Relaxed surfaces of CdAl4P4Se (Cm)

Miller indices refer to the conventional cell with roughly a = 13.1 Å, b = 3.9 Å, c = 9.7 Å, beta = 119.5°. A slab's termination, or an adsorbate's site, needn't be the most stable one. Unless it was free, the lattice is the bulk crystal's, which may come from another functional.

A (010) slab (24 Al, 6 Cd, 24 P and 6 Se atoms), relaxed in r2SCAN+rVV10:
60
Lattice="9.7075 0 0 3.3518 11.4459 0 0 0 24.1353" pbc="T T F"
Se 7.606 7.105 6.882
P 10.53 4.612 7.04
P 4.218 8.837 7.004
P 10.314 11.352 6.958
P 4.056 2.344 7.075
Cd 12.736 11.002 7.374
Al 6.287 1.977 7.636
Al 3.048 4.339 7.698
Al 9.816 6.695 7.697
Al 6.365 9.011 7.681
Cd 6.501 5.641 8.937
Se 0.97 1.327 9.034
Al 9.79 3.591 9.036
Al 9.78 10.418 9.029
Al 3.394 1.3 9.062
P 7.454 3.338 9.132
Al 3.439 8.056 9.074
P 4.019 5.781 9.211
P 10.73 8.199 9.191
P 7.384 10.433 9.205
P 7.13 0.029 11.038
P 10.564 4.687 11.031
Se 7.552 7.1 11.033
Al 6.562 2.314 11.104
P 4.15 2.405 11.059
Al 9.991 7.01 11.125
P 4.257 9.045 11.087
Cd 12.989 11.369 11.108
Al 3.265 4.639 11.15
Al 6.576 9.348 11.16
Al 3.461 1.287 13.01
P 7.435 3.322 13.048
Al 9.754 3.625 12.975
Cd 6.459 5.646 13.027
Al 3.384 8.036 13.031
Al 9.794 10.362 12.985
Se 1.022 1.377 13.103
P 3.952 5.751 13.098
P 10.679 8.128 13.077
P 7.386 10.41 13.105
P 7.197 0.058 14.924
P 4.2 2.477 14.945
P 10.562 4.71 14.931
P 4.276 9.061 15.003
Al 6.617 2.333 15.061
Al 3.251 4.695 15.106
Se 7.499 7.05 15.101
Al 9.924 7.023 15.074
Al 6.612 9.314 15.099
Cd 13.031 11.364 15.198
Al 3.286 0.972 16.438
Al 9.577 10.062 16.437
Al 9.542 3.288 16.454
Al 3.11 7.699 16.499
Cd 6.207 5.279 16.761
P 7.396 3.114 17.131
P 10.586 8.066 17.061
P 7.352 10.335 17.096
P 3.785 5.629 17.177
Se 1.077 1.382 17.253

A (30-2) slab (24 Al, 6 Cd, 24 P and 6 Se atoms), relaxed in r2SCAN+rVV10 with the first 20 atoms held:
60
Lattice="3.9021 0 0 0 28.1665 0 0 0 24.5456" pbc="T T F"
P 0 12.819 11.135
P 0 7.016 11.182
Al 1.951 8.362 11.164
Al 1.951 14.131 11.198
Al 1.951 2.838 11.323
Se 0 18.06 11.287
Cd 1.951 19.922 11.264
P 0 23.839 11.27
Al 1.951 25.183 11.345
P 0 1.508 11.438
P 1.951 4.363 13.107
Al 0 28.073 13.136
Al 0 5.675 13.17
Cd 0 11.467 13.237
P 1.951 15.383 13.242
P 1.951 26.726 13.154
Se 1.951 9.604 13.26
Al 0 16.727 13.318
Al 0 22.549 13.296
P 1.951 21.219 13.411
P 0 1.521 6.897
Se 0 6.569 7.127
P 0 23.842 7.134
P 0 12.507 7.206
P 0 18.258 7.312
Al 1.951 2.554 7.606
Al 1.951 24.891 7.742
Cd 1.951 8.152 7.774
Al 1.951 13.612 7.796
Al 1.951 19.369 7.872
Al 0 16.811 9.14
P 1.951 21.285 9.143
Cd 0 0.394 9.161
P 1.951 15.482 9.224
Al 0 22.607 9.168
P 1.951 4.154 9.34
Al 0 5.508 9.295
Al 0 11.329 9.274
P 1.951 9.978 9.438
Se 1.951 26.625 9.357
P 0 18.309 15.083
P 0 24.068 15.099
Se 0 1.234 15.204
P 0 6.958 15.191
Al 1.951 19.661 15.202
Al 1.951 25.389 15.185
Cd 1.951 3.187 15.348
Al 1.951 8.293 15.343
P 0 12.807 15.402
Al 1.951 14.138 15.351
Al 0 10.853 16.62
Al 0 16.597 16.678
Cd 0 22.224 16.742
Al 0 27.59 16.73
Al 0 5.318 16.9
P 1.951 9.731 17.179
P 1.951 15.526 17.281
P 1.951 26.506 17.287
Se 1.951 20.638 17.406
P 1.951 4.301 17.626

A (30-2) slab (36 Al, 9 Cd, 36 P and 9 Se atoms), relaxed in r2SCAN+rVV10 with the first 30 atoms held:
90
Lattice="3.9021 0 0 0 28.1665 0 0 0 30.4628" pbc="T T F"
P 1.951 4.363 13.107
Al 0 28.073 13.136
Al 0 5.675 13.17
Cd 0 11.467 13.237
P 1.951 15.383 13.242
P 1.951 26.726 13.154
Se 1.951 9.604 13.26
Al 0 16.727 13.318
Al 0 22.549 13.296
P 1.951 21.219 13.411
P 0 18.271 15.127
Al 1.951 19.618 15.108
P 0 24.074 15.08
Al 1.951 25.386 15.143
Se 0 1.149 15.232
Cd 1.951 3.011 15.209
P 0 6.927 15.214
Al 1.951 8.272 15.29
Al 1.951 14.094 15.268
P 0 12.764 15.383
P 1.951 9.815 17.099
Al 0 11.162 17.081
P 1.951 15.619 17.052
Al 0 16.931 17.115
Al 0 5.638 17.24
Se 1.951 20.86 17.205
Cd 0 22.722 17.181
P 1.951 26.638 17.187
Al 0 27.982 17.263
P 1.951 4.308 17.356
P 0 1.523 6.883
Se 0 6.545 7.113
P 0 23.814 7.136
P 0 12.478 7.189
P 0 18.224 7.303
Al 1.951 2.547 7.608
Al 1.951 24.863 7.749
Cd 1.951 8.118 7.779
Al 1.951 13.576 7.794
Al 1.951 19.332 7.878
Cd 0 0.378 9.136
Al 0 16.76 9.114
P 1.951 15.434 9.234
P 1.951 21.244 9.158
Al 0 22.568 9.164
Al 0 5.485 9.28
Al 0 11.301 9.253
Se 1.951 26.617 9.346
P 1.951 4.135 9.35
P 1.951 9.957 9.432
P 0 12.77 11.122
P 0 7.006 11.155
Al 1.951 8.367 11.176
Al 1.951 14.093 11.228
P 0 23.822 11.246
Se 0 18.023 11.253
Cd 1.951 19.884 11.296
Al 1.951 25.19 11.347
P 0 1.489 11.418
Al 1.951 2.831 11.35
P 0 7.14 19.048
P 0 1.338 19.098
Al 1.951 2.713 19.053
Al 1.951 8.464 19.071
Se 0 12.403 19.171
Cd 1.951 14.276 19.16
P 0 18.152 19.189
Al 1.951 19.5 19.19
Al 1.951 25.333 19.192
P 0 23.993 19.351
P 1.951 21.075 20.973
P 1.951 26.838 21.014
Se 1.951 4.019 21.14
P 1.951 9.75 21.092
Al 0 22.423 21.123
Al 0 28.155 21.117
Al 0 11.083 21.249
Cd 0 5.959 21.292
P 1.951 15.589 21.336
Al 0 16.92 21.301
Al 1.951 13.628 22.546
Al 1.951 19.38 22.583
Cd 1.951 24.978 22.643
Al 1.951 2.196 22.653
Al 1.951 8.122 22.81
P 0 12.504 23.099
P 0 1.114 23.214
P 0 18.319 23.215
Se 0 23.397 23.327
P 0 7.114 23.549

A (010) slab (36 Al, 9 Cd, 36 P and 9 Se atoms), relaxed in r2SCAN+rVV10 with the first 30 atoms held:
90
Lattice="9.7075 0 0 3.3518 11.4459 0 0 0 29.9884" pbc="T T F"
Al 3.41 1.226 13.043
Se 0.984 1.326 13.043
P 7.398 3.244 13.043
Al 9.711 3.557 13.043
Cd 6.409 5.549 13.043
P 3.913 5.675 13.043
Al 3.352 7.953 13.043
P 10.662 8.086 13.043
Al 9.73 10.294 13.043
P 7.333 10.364 13.043
Al 6.53 2.231 14.994
P 4.132 2.363 14.994
Al 3.2 4.572 14.994
P 10.511 4.641 14.994
Al 9.94 6.949 14.994
Se 7.513 7.049 14.994
P 4.221 8.967 14.994
Al 6.533 9.28 14.994
Cd 12.939 11.272 14.994
P 10.443 11.397 14.994
Al 3.41 1.226 16.945
Se 0.984 1.326 16.945
P 7.398 3.244 16.945
Al 9.711 3.557 16.945
Cd 6.409 5.549 16.945
P 3.913 5.675 16.945
Al 3.352 7.953 16.945
P 10.662 8.086 16.945
Al 9.73 10.294 16.945
P 7.333 10.364 16.945
Se 7.557 7.025 6.875
P 4.169 8.763 6.999
P 10.268 11.274 6.976
P 4.011 2.265 7.077
P 10.473 4.535 7.056
Cd 12.692 10.929 7.367
Al 6.242 1.903 7.639
Al 2.997 4.26 7.687
Al 9.764 6.623 7.698
Al 6.319 8.936 7.666
Cd 6.453 5.565 8.935
Se 0.927 1.258 9.013
Al 3.351 1.225 9.069
P 7.407 3.264 9.138
Al 9.741 3.52 9.06
Al 3.391 7.983 9.071
Al 9.738 10.349 9.053
P 3.969 5.706 9.191
P 10.682 8.126 9.191
P 7.34 10.358 9.187
Se 7.504 7.019 11.031
Al 6.514 2.233 11.101
P 4.104 2.327 11.072
Al 3.209 4.55 11.116
P 10.508 4.61 11.067
Al 9.941 6.932 11.118
P 4.207 8.967 11.086
Al 6.522 9.265 11.126
Cd 12.94 11.294 11.071
P 10.431 11.394 11.075
Al 6.514 2.233 18.887
P 4.104 2.327 18.917
Al 3.209 4.55 18.872
P 10.508 4.61 18.921
Al 9.941 6.932 18.871
P 4.207 8.967 18.903
Al 6.522 9.265 18.863
Cd 12.94 11.294 18.917
P 10.431 11.394 18.914
Se 7.504 7.019 18.958
P 3.969 5.706 20.797
P 10.682 8.126 20.798
P 7.34 10.358 20.801
Al 3.351 1.225 20.919
P 7.407 3.264 20.851
Al 9.741 3.52 20.928
Al 3.391 7.983 20.918
Al 9.738 10.349 20.936
Se 0.927 1.258 20.975
Cd 6.453 5.565 21.054
Al 6.242 1.903 22.349
Al 2.997 4.26 22.301
Al 9.764 6.623 22.291
Al 6.319 8.936 22.322
Cd 12.692 10.929 22.621
P 4.011 2.265 22.911
P 10.473 4.535 22.933
P 4.169 8.763 22.989
P 10.268 11.274 23.012
Se 7.557 7.025 23.113
